Relaxed surfaces of CaPdIn2 (Cmcm)

Miller indices refer to the conventional cell with roughly a = 4.5 Å, b = 10.4 Å, c = 7.7 Å. A slab's termination, or an adsorbate's site, needn't be the most stable one. Unless it was free, the lattice is the bulk crystal's, which may come from another functional.

A (010) slab (6 Ca, 12 In and 6 Pd atoms), relaxed in r2SCAN:
24
Lattice="4.4712 0 0 0 7.7985 0 0 0 29.2934" pbc="T T F"
Ca 0 5.849 7.703
In 2.236 0.436 8.364
In 2.236 3.463 8.364
Pd 0 1.95 9.108
Pd 2.236 5.849 9.807
In 0 4.293 10.582
In 0 7.405 10.582
Ca 2.236 1.95 11.385
Ca 2.236 5.849 12.726
In 0 0.415 13.568
In 0 3.484 13.568
Pd 2.236 1.95 14.297
Pd 0 5.849 14.996
In 2.236 4.314 15.726
In 2.236 7.383 15.726
Ca 0 1.95 16.568
Ca 0 5.849 17.908
In 2.236 0.394 18.711
In 2.236 3.505 18.711
Pd 0 1.95 19.486
Pd 2.236 5.849 20.186
In 0 4.335 20.93
In 0 7.363 20.93
Ca 2.236 1.95 21.59

A (170) slab (16 Ca, 32 In and 16 Pd atoms), relaxed in r2SCAN:
64
Lattice="7.7985 0 0 0 16.4955 0 0 0 26.4405" pbc="T T F"
In 4.287 13.842 7.705
In 7.41 13.842 7.705
Ca 1.95 16.249 7.723
Pd 5.849 11.631 7.949
In 0.497 11.028 8.904
In 3.402 11.028 8.904
In 4.343 1.649 9.014
In 7.355 1.649 9.014
Ca 1.95 3.973 9.034
Pd 1.95 13.458 9.001
Pd 5.849 15.778 9.003
Ca 5.849 8.814 9.096
In 4.324 5.892 10.341
In 7.374 5.892 10.341
Ca 1.95 8.263 10.292
Pd 1.95 1.169 10.366
Pd 5.849 3.538 10.387
Ca 5.849 12.914 10.529
In 0.39 15.309 10.469
In 3.51 15.309 10.469
Pd 1.95 5.405 11.721
In 0.385 3.06 11.795
In 3.514 3.06 11.795
Pd 5.849 7.774 11.801
In 4.297 10.126 11.833
In 7.401 10.126 11.833
Ca 1.95 12.531 11.784
Ca 5.849 0.668 11.917
In 0.409 7.288 13.141
In 3.49 7.288 13.141
Ca 1.95 0.294 13.181
Pd 1.95 9.656 13.19
Ca 5.849 4.892 13.26
Pd 5.849 12.025 13.251
In 4.308 14.393 13.299
In 7.389 14.393 13.299
Ca 1.95 4.517 14.523
In 4.285 2.125 14.645
In 7.413 2.125 14.645
In 0.398 11.554 14.607
In 3.502 11.554 14.607
Pd 1.95 13.906 14.639
Ca 5.849 9.15 14.657
Pd 5.849 16.276 14.72
Ca 1.95 8.767 15.912
In 4.289 6.371 15.972
In 7.409 6.371 15.972
Pd 1.95 1.647 16.053
Pd 5.849 4.016 16.075
Ca 5.849 13.418 16.148
In 0.425 15.789 16.099
In 3.474 15.789 16.099
Ca 1.95 12.867 17.345
Ca 5.849 1.213 17.406
In 0.444 3.536 17.426
In 3.456 3.536 17.426
Pd 1.95 5.903 17.438
Pd 5.849 8.223 17.44
In 4.396 10.653 17.537
In 7.301 10.653 17.537
Pd 1.95 10.05 18.491
Ca 5.849 5.432 18.718
In 0.388 7.839 18.735
In 3.511 7.839 18.735

A (130) slab (8 Ca, 16 In and 8 Pd atoms), relaxed in r2SCAN:
32
Lattice="7.7985 0 0 0 8.4962 0 0 0 25.1796" pbc="T T F"
Pd 5.849 7.144 7.847
Ca 5.849 4.083 8.034
In 4.262 0.838 8.302
In 7.436 0.838 8.302
In 0.488 6.242 8.545
In 3.411 6.242 8.545
Ca 1.95 3.168 9.03
Pd 1.95 8.463 9.434
Pd 5.849 2.182 10.251
Ca 5.849 7.45 10.68
In 4.293 4.397 11.047
In 7.404 4.397 11.047
In 0.409 1.249 11.397
In 3.49 1.249 11.397
Ca 1.95 6.667 11.771
Pd 1.95 3.463 12.175
Pd 5.849 5.688 13.005
Ca 5.849 2.485 13.408
In 4.308 7.902 13.783
In 7.389 7.902 13.783
In 0.394 4.755 14.133
In 3.505 4.755 14.133
Ca 1.95 1.701 14.499
Pd 1.95 6.969 14.929
Pd 5.849 0.689 15.746
Ca 5.849 5.984 16.149
In 4.388 2.909 16.635
In 7.31 2.909 16.635
In 0.363 8.313 16.878
In 3.537 8.313 16.878
Ca 1.95 5.068 17.146
Pd 1.95 2.007 17.332

A (112) slab (8 Ca, 16 In and 8 Pd atoms), relaxed in r2SCAN:
32
Lattice="5.6747 0 0 -2.1517 11.3301 0 0 0 24.9289" pbc="T T F"
In 3.204 1.186 7.506
Pd -0.319 10.209 7.88
Ca -0.591 4.097 7.987
In -0.515 7.479 8.012
In 2.358 5.966 8.215
Ca 2.409 9.379 8.287
In 0.421 0.999 8.922
Pd 2.123 3.299 8.855
Pd 3.575 7.334 10.417
In -0.537 9.627 10.454
Ca 3.251 1.229 10.91
In 3.444 4.607 10.905
In 0.518 3.144 11.134
Ca 0.644 6.475 11.172
Pd 0.289 0.399 11.709
In 2.258 9.368 11.761
Pd 1.863 4.374 13.22
In 3.416 6.735 13.168
In 1.634 1.629 13.795
Ca -0.644 9.628 13.756
In 4.382 0.166 14.024
Ca 4.575 3.544 14.019
In 0.537 6.476 14.474
Pd 2.1 8.769 14.511
In 1.731 3.773 16.007
Pd 0.029 1.474 16.074
Ca 3.266 6.724 16.642
In 3.316 10.137 16.714
Ca 2.742 0.675 16.942
In 0.515 8.624 16.917
Pd 0.319 5.894 17.049
In 4.623 3.587 17.423
